Relaxed structures: P63/mcm Zr5Ge3(10-10) on Pnma CaZrO3(100)

1 cell of Zr5Ge3(10-10) on 1 of CaZrO3(100), with [0001] along [001]; the film is strained by −0.4% and −0.8% in the plane and +0.5% along its normal. The learned potential PET-MAD placed the film on the substrate, for up to three pairs of terminations. DFT then relaxed up to 6 Å on each side of the interface, with the rest of the substrate held and the rest of the film rigid, and the same atoms of each slab alone.

The interface (14 Ca, 12 Ge, 42 O and 34 Zr atoms), relaxed in r2SCAN+rVV10:
102
Lattice="5.572 0 0 0 7.9986 0 0 0 46.08" pbc="T T F"
O 3.696 3.867 6.645
O 3.696 0.136 6.651
O 0.54 2.001 7.141
Ca 2.909 6.001 7.325
Zr 5.404 0.099 7.564
Ca 2.717 2.005 7.602
Zr 5.404 3.903 7.56
O 5.246 6 7.605
O 1.7 4.42 8.628
O 1.697 7.573 8.632
O 4.57 0.414 9.327
O 4.569 3.583 9.323
O 2.192 2 10.091
Ca 0.105 6 10.05
Zr 2.747 0.003 10.345
Zr 2.748 3.997 10.346
O 3.389 5.998 10.54
Ca 5.497 2.001 10.736
O 1.116 4.466 11.535
O 1.117 7.531 11.537
O 3.882 0.454 12.101
O 3.882 3.545 12.101
O 0.597 2 13.013
Ca 2.711 5.999 12.95
Zr 0 0 13.252
Zr 0 3.999 13.252
O 4.975 5.999 13.491
Ca 2.861 2 13.554
O 1.69 4.454 14.403
O 1.69 7.544 14.403
O 4.475 0.454 14.984
O 4.475 3.545 14.984
Ca 0.075 5.999 15.833
O 2.189 2 15.896
Zr 2.786 0 16.135
Zr 2.786 3.999 16.135
Ca 5.497 2 16.437
O 3.383 5.999 16.374
O 1.096 4.454 17.286
O 1.096 7.544 17.286
O 3.882 0.454 17.867
O 3.882 3.545 17.867
Ca 2.711 5.999 18.716
O 0.597 2 18.779
Zr 0 0 19.018
Zr 0 3.999 19.018
Ca 2.861 2 19.32
O 4.975 5.999 19.256
O 1.69 4.454 20.169
O 1.69 7.544 20.169
O 4.469 0.507 20.729
O 4.441 3.516 20.723
Ca 0.093 5.961 21.587
O 2.16 1.986 21.747
Zr 2.767 3.978 21.917
Zr 2.814 7.995 21.869
O 3.394 5.988 22.081
Ca 5.451 2.098 22.272
O 1.039 4.374 23.037
O 1.141 7.516 23.058
O 3.97 0.451 23.574
O 3.971 3.569 23.612
Ca 2.664 5.947 24.307
Zr 0.008 7.905 24.8
Ca 2.747 1.924 24.926
Zr 5.493 4.113 25.013
O 0.376 1.957 25.063
O 4.734 6.065 25.251
O 1.915 4.192 25.527
O 1.837 7.409 25.78
Zr 5.303 1.944 27.308
Zr 2.667 4.078 27.387
Zr 4.032 7.052 27.509
Zr 1.271 7.078 27.74
Ge 2.628 1.493 28.216
Ge 5.401 4.597 28.182
Ge 5.372 0.566 29.768
Ge 2.615 5.54 29.794
Zr 1.211 3.04 30.179
Zr 4.004 3.051 30.166
Zr 2.592 0.068 30.748
Zr 5.387 6.026 30.722
Zr 5.39 1.071 32.492
Ge 2.605 2.161 32.494
Ge 5.39 3.952 32.493
Zr 2.605 5.042 32.494
Zr 2.603 0.074 34.28
Zr 5.392 6.039 34.28
Zr 1.211 3.055 34.825
Zr 3.998 3.058 34.827
Ge 5.391 0.615 35.214
Ge 2.606 5.496 35.217
Ge 2.606 1.505 36.795
Ge 5.392 4.606 36.795
Zr 1.211 7.055 37.14
Zr 3.998 7.055 37.142
Zr 5.389 2.06 37.743
Zr 2.606 4.051 37.744
Zr 2.601 0.881 39.434
Zr 5.387 5.23 39.435
Ge 5.392 0.016 39.474
Ge 2.603 6.098 39.473

The strained slab of P63/mcm Zr5Ge3(10-10) alone (12 Ge and 20 Zr atoms), relaxed in r2SCAN+rVV10:
32
Lattice="5.572 0 0 0 7.9986 0 0 0 25.6" pbc="T T F"
Zr 5.373 1.874 6.798
Zr 2.587 4.166 6.797
Ge 2.587 1.478 7.184
Ge 5.373 4.562 7.187
Zr 1.193 7.02 7.264
Zr 3.981 7.02 7.264
Ge 5.373 0.545 9.201
Ge 2.587 5.494 9.202
Zr 1.194 3.019 9.465
Zr 3.98 3.019 9.464
Zr 2.587 0.101 10.017
Zr 5.373 5.938 10.018
Zr 5.372 1.034 11.846
Ge 2.588 2.124 11.847
Ge 5.372 3.914 11.846
Zr 2.588 5.004 11.848
Zr 2.586 0.036 13.634
Zr 5.374 6.002 13.633
Zr 1.194 3.018 14.179
Zr 3.98 3.021 14.18
Ge 5.373 0.577 14.567
Ge 2.588 5.459 14.57
Ge 2.589 1.468 16.148
Ge 5.374 4.569 16.148
Zr 1.193 7.018 16.493
Zr 3.98 7.018 16.495
Zr 5.371 2.023 17.096
Zr 2.589 4.014 17.097
Zr 2.583 0.844 18.787
Zr 5.369 5.193 18.788
Ge 2.586 6.061 18.827
Ge 5.374 7.977 18.827

The interface (14 Ca, 12 Ge, 42 O and 34 Zr atoms), relaxed in r2SCAN+rVV10:
102
Lattice="5.572 0 0 0 7.9986 0 0 0 46.08" pbc="T T F"
O 3.696 0.136 6.537
O 3.696 3.867 6.531
O 0.54 2.001 7.027
Ca 2.909 6.001 7.21
Zr 5.404 0.099 7.449
Zr 5.404 3.903 7.446
Ca 2.717 2.005 7.487
O 5.246 6 7.49
O 1.7 4.42 8.513
O 1.697 7.573 8.517
O 4.57 0.414 9.213
O 4.569 3.583 9.209
Ca 0.105 6 9.936
O 2.192 2 9.977
Zr 2.747 0.003 10.231
Zr 2.748 3.997 10.231
O 3.389 5.998 10.426
Ca 5.497 2.001 10.621
O 1.116 4.466 11.421
O 1.117 7.531 11.423
O 3.882 0.454 11.987
O 3.882 3.545 11.987
Ca 2.711 5.999 12.836
O 0.597 2 12.899
Zr 0 0 13.138
Zr 0 3.999 13.138
Ca 2.861 2 13.44
O 4.975 5.999 13.376
O 1.69 4.454 14.289
O 1.69 7.544 14.289
O 4.475 0.454 14.87
O 4.475 3.545 14.87
Ca 0.075 5.999 15.719
O 2.189 2 15.782
Zr 2.786 0 16.02
Zr 2.786 3.999 16.02
Ca 5.497 2 16.322
O 3.383 5.999 16.259
O 1.096 4.454 17.171
O 1.096 7.544 17.171
O 3.882 0.454 17.752
O 3.882 3.545 17.752
Ca 2.711 5.999 18.601
O 0.597 2 18.664
Zr 0 0 18.903
Zr 0 3.999 18.903
O 4.975 5.999 19.142
Ca 2.861 2 19.205
O 1.69 4.454 20.054
O 1.69 7.544 20.054
O 4.464 0.476 20.611
O 4.486 3.542 20.645
Ca 0.096 5.983 21.475
O 2.203 2.008 21.573
Zr 2.785 0.007 21.755
Zr 2.816 4.009 21.806
O 3.404 6.006 21.95
Ca 5.499 1.975 22.073
O 1.097 7.515 22.926
O 1.132 4.484 22.967
O 3.873 0.378 23.509
O 3.886 3.609 23.573
Ca 2.749 6.175 24.239
O 0.498 2.012 24.292
Zr 0.075 3.996 24.673
Zr 0.002 7.942 24.709
Ca 2.76 1.905 24.831
O 4.905 5.953 24.959
O 1.777 7.954 25.645
O 1.64 5.046 25.793
Ge 4.363 0.067 27.265
Ge 1.353 2.914 27.418
Zr 0.006 5.527 27.365
Zr 2.765 5.437 27.535
Zr 1.543 0.354 27.704
Zr 4.238 2.601 28.181
Ge 1.397 6.527 29.815
Zr 1.45 3.673 29.924
Ge 4.261 4.758 29.861
Zr 4.192 7.598 29.907
Zr 1.427 0.641 31.622
Zr 4.225 2.675 31.666
Zr 0.042 5.661 32.206
Zr 2.827 5.658 32.204
Ge 4.22 0.108 32.596
Ge 1.434 3.211 32.593
Ge 4.22 4.11 34.167
Ge 1.434 7.209 34.167
Zr 0.042 1.661 34.556
Zr 2.827 1.66 34.556
Zr 1.432 4.645 35.111
Zr 4.219 6.675 35.112
Ge 4.221 0.757 36.908
Ge 1.434 2.562 36.906
Zr 4.22 3.688 36.859
Zr 1.433 7.63 36.859
Zr 1.437 4.646 38.722
Zr 4.221 6.675 38.724
Zr 0.043 1.665 39.232
Zr 2.826 1.657 39.232
Ge 4.218 4.095 39.58
Ge 1.431 7.223 39.579

The strained slab of P63/mcm Zr5Ge3(10-10) alone (12 Ge and 20 Zr atoms), relaxed in r2SCAN+rVV10:
32
Lattice="5.572 0 0 0 7.9986 0 0 0 25.6" pbc="T T F"
Ge 4.22 0.066 6.578
Ge 1.434 3.228 6.578
Zr 0.042 5.646 6.974
Zr 2.827 5.645 6.975
Zr 1.434 0.646 7.472
Zr 4.22 2.648 7.473
Zr 1.434 3.663 9.316
Ge 4.221 4.72 9.277
Ge 1.434 6.573 9.277
Zr 4.22 7.63 9.317
Zr 1.434 0.628 11.085
Zr 4.22 2.664 11.085
Zr 0.041 5.647 11.624
Zr 2.827 5.644 11.623
Ge 4.22 0.095 12.015
Ge 1.433 3.198 12.011
Ge 4.22 4.096 13.586
Ge 1.434 7.195 13.585
Zr 0.042 1.647 13.974
Zr 2.827 1.646 13.974
Zr 1.432 4.631 14.529
Zr 4.218 6.662 14.53
Ge 4.221 0.743 16.327
Ge 1.434 2.549 16.325
Zr 4.219 3.674 16.278
Zr 1.432 7.617 16.277
Zr 1.437 4.632 18.14
Zr 4.22 6.661 18.142
Zr 2.826 1.643 18.651
Zr 0.043 1.651 18.651
Ge 4.218 4.081 18.998
Ge 1.431 7.21 18.997

The interface (14 Ca, 12 Ge, 42 O and 34 Zr atoms), relaxed in r2SCAN+rVV10:
102
Lattice="5.572 0 0 0 7.9986 0 0 0 48" pbc="T T F"
O 3.696 0.136 7.448
O 3.696 3.867 7.442
O 0.54 2.001 7.938
Ca 2.909 6.001 8.122
Zr 5.404 0.099 8.36
Ca 2.717 2.005 8.399
Zr 5.404 3.903 8.357
O 5.246 6 8.401
O 1.7 4.42 9.424
O 1.697 7.573 9.428
O 4.57 0.414 10.124
O 4.569 3.583 10.12
Ca 0.105 6 10.847
O 2.192 2 10.888
Zr 2.747 0.003 11.142
Zr 2.748 3.997 11.142
O 3.389 5.998 11.337
Ca 5.497 2.001 11.532
O 1.116 4.466 12.332
O 1.117 7.531 12.334
O 3.882 0.454 12.898
O 3.882 3.545 12.898
Ca 2.711 5.999 13.747
O 0.597 2 13.81
Zr 0 0 14.049
Zr 0 3.999 14.049
O 4.975 5.999 14.288
Ca 2.861 2 14.351
O 1.69 4.454 15.2
O 1.69 7.544 15.2
O 4.475 0.454 15.781
O 4.475 3.545 15.781
Ca 0.075 5.999 16.63
O 2.189 2 16.693
Zr 2.786 0 16.932
Zr 2.786 3.999 16.932
Ca 5.497 2 17.234
O 3.383 5.999 17.17
O 1.096 4.454 18.082
O 1.096 7.544 18.082
O 3.882 0.454 18.664
O 3.882 3.545 18.664
Ca 2.711 5.999 19.513
O 0.597 2 19.576
Zr 0 0 19.814
Zr 0 3.999 19.814
Ca 2.861 2 20.116
O 4.975 5.999 20.053
O 1.69 4.454 20.965
O 1.69 7.544 20.965
O 4.481 0.407 21.535
O 4.47 3.507 21.551
Ca 0.074 6.119 22.382
O 2.224 2.004 22.474
Zr 2.796 4.015 22.652
Zr 2.827 7.997 22.763
Ca 5.543 1.869 22.934
O 3.383 5.996 22.921
O 1.004 4.498 23.726
O 1.13 7.607 23.889
O 3.985 0.494 24.401
O 3.631 3.694 24.549
O 0.45 2.055 25.175
Zr 5.496 4.081 25.332
Ca 2.701 5.895 25.35
O 4.958 6.087 25.647
Zr 0.088 0.003 25.687
Ca 2.65 2.018 25.732
O 2.101 7.776 26.507
O 1.395 4.326 26.659
Zr 2.937 7.923 28.413
Ge 0.084 1.081 28.465
Ge 3.549 2.843 28.46
Zr 0.652 4.053 28.538
Zr 3.238 4.933 30.29
Zr 0.403 6.977 30.288
Zr 1.822 1.96 30.702
Zr 4.609 1.951 30.878
Ge 0.447 4.403 31.247
Ge 3.186 7.512 31.193
Ge 0.463 0.412 32.779
Ge 3.186 3.51 32.776
Zr 1.823 5.963 33.189
Zr 4.606 5.967 33.174
Zr 3.215 0.942 33.72
Zr 0.43 2.976 33.721
Zr 3.215 3.973 35.506
Ge 0.431 5.063 35.508
Ge 3.215 6.853 35.507
Zr 0.431 7.943 35.508
Zr 3.214 0.933 37.268
Zr 0.429 2.984 37.265
Zr 1.822 5.961 37.87
Zr 4.609 5.959 37.87
Ge 0.43 0.441 38.181
Ge 3.216 3.478 38.18
Ge 0.434 4.4 39.895
Ge 3.219 7.518 39.903
Zr 1.826 1.959 40.184
Zr 4.607 1.961 40.182
Zr 3.215 4.881 40.577
Zr 0.429 7.037 40.575

The strained slab of P63/mcm Zr5Ge3(10-10) alone (12 Ge and 20 Zr atoms), relaxed in r2SCAN+rVV10:
32
Lattice="5.572 0 0 0 7.9986 0 0 0 25.6" pbc="T T F"
Ge 0.478 1.042 6.744
Ge 3.265 2.816 6.744
Zr 3.264 0.025 6.824
Zr 0.479 3.834 6.824
Zr 3.264 4.909 8.491
Zr 0.479 6.948 8.491
Zr 1.871 1.929 9.085
Zr 4.657 1.929 9.085
Ge 0.479 4.388 9.46
Ge 3.265 7.469 9.46
Ge 0.478 0.372 11.031
Ge 3.265 3.486 11.03
Zr 1.871 5.929 11.425
Zr 4.658 5.929 11.426
Zr 3.264 0.912 11.97
Zr 0.479 2.946 11.971
Zr 3.264 3.943 13.756
Ge 0.479 5.033 13.757
Ge 3.264 6.824 13.756
Zr 0.479 7.914 13.758
Zr 3.263 0.904 15.517
Zr 0.478 2.954 15.514
Zr 1.871 5.932 16.12
Zr 4.658 5.93 16.119
Ge 0.479 0.412 16.43
Ge 3.265 3.449 16.43
Ge 0.483 4.371 18.145
Ge 3.268 7.489 18.152
Zr 1.875 1.93 18.433
Zr 4.656 1.932 18.431
Zr 3.264 4.852 18.827
Zr 0.478 7.008 18.825
